Relaxed structures from a DFT study of gaseous IrCp(cod); name: (1,5-cyclooctadiene)(cyclopentadienyl)iridium

They can include metastable forms and fragments. An ion may have rearranged or come apart. Learned potentials proposed many of the starting structures.

The neutral form of IrCp(cod) (13 C, 17 H and 1 Ir atoms, singlet), relaxed in ωB97X-D3(BJ):
31
pbc="F F F"
Ir -0.248 0.241 -0.696
C 0.281 0.699 -2.784
C -0.263 1.916 -2.242
C -1.606 1.653 -1.869
C -1.911 0.289 -2.204
C -0.759 -0.295 -2.811
H 1.288 0.579 -3.183
H 0.267 2.859 -2.121
H -2.288 2.359 -1.397
H -2.874 -0.199 -2.053
H -0.684 -1.299 -3.223
C -0.122 1.076 2.228
C 1.338 0.727 1.906
C 1.524 0.473 0.408
C 1.454 -0.848 -0.164
C 1.149 -2.102 0.641
C -0.123 -1.937 1.484
C -1.077 -0.925 0.846
C -1.08 0.467 1.215
H -0.394 0.777 3.258
H -0.249 2.169 2.179
H 1.998 1.549 2.222
H 1.67 -0.155 2.476
H 2.209 1.171 -0.089
H 2.101 -1.033 -1.031
H 2.016 -2.39 1.265
H 0.999 -2.922 -0.079
H 0.12 -1.622 2.511
H -0.634 -2.907 1.586
H -2.046 -1.343 0.548
H -2.054 0.972 1.174

The cation of IrCp(cod) (13 C, 17 H and 1 Ir atoms, charge +1, doublet), relaxed in ωB97X-D3(BJ):
31
pbc="F F F"
Ir -0.271 0.006 -0.796
C 0.256 0.671 -2.828
C -0.074 1.843 -2.062
C -1.428 1.729 -1.642
C -1.95 0.483 -2.136
C -0.921 -0.138 -2.919
H 1.211 0.473 -3.314
H 0.598 2.669 -1.834
H -1.969 2.454 -1.034
H -2.97 0.121 -2.012
H -1.003 -1.091 -3.442
C -0.268 1.129 2.037
C 1.219 0.804 1.821
C 1.538 0.424 0.381
C 1.574 -0.898 -0.105
C 1.238 -2.133 0.707
C -0.022 -1.971 1.577
C -1.067 -1.075 0.926
C -1.195 0.304 1.17
H -0.549 0.999 3.097
H -0.448 2.189 1.8
H 1.823 1.681 2.093
H 1.549 -0.005 2.488
H 2.115 1.162 -0.186
H 2.201 -1.08 -0.986
H 2.108 -2.409 1.33
H 1.092 -2.964 0.002
H 0.228 -1.579 2.573
H -0.471 -2.96 1.746
H -1.963 -1.582 0.548
H -2.183 0.743 1

The anion of IrCp(cod) (13 C, 17 H and 1 Ir atoms, charge -1, doublet), relaxed in ωB97X-D3(BJ):
31
pbc="F F F"
Ir -0.296 0.198 -0.558
C 0.24 0.777 -2.55
C -0.489 1.953 -2.14
C -1.888 1.717 -2.402
C -2.042 0.398 -2.823
C -0.748 -0.233 -2.852
H 1.31 0.723 -2.769
H -0.044 2.925 -1.919
H -2.697 2.417 -2.177
H -2.993 -0.114 -2.993
H -0.536 -1.221 -3.266
C 0.035 1.055 2.326
C 1.476 0.679 1.913
C 1.591 0.401 0.412
C 1.455 -0.923 -0.135
C 1.15 -2.151 0.712
C -0.08 -1.95 1.621
C -1.065 -0.933 1.034
C -1.016 0.471 1.39
H -0.151 0.771 3.384
H -0.069 2.153 2.28
H 2.162 1.499 2.19
H 1.823 -0.199 2.486
H 2.262 1.086 -0.127
H 2.047 -1.148 -1.035
H 2.03 -2.468 1.311
H 0.939 -2.979 0.013
H 0.234 -1.634 2.632
H -0.591 -2.919 1.765
H -2.065 -1.344 0.834
H -1.982 0.996 1.444
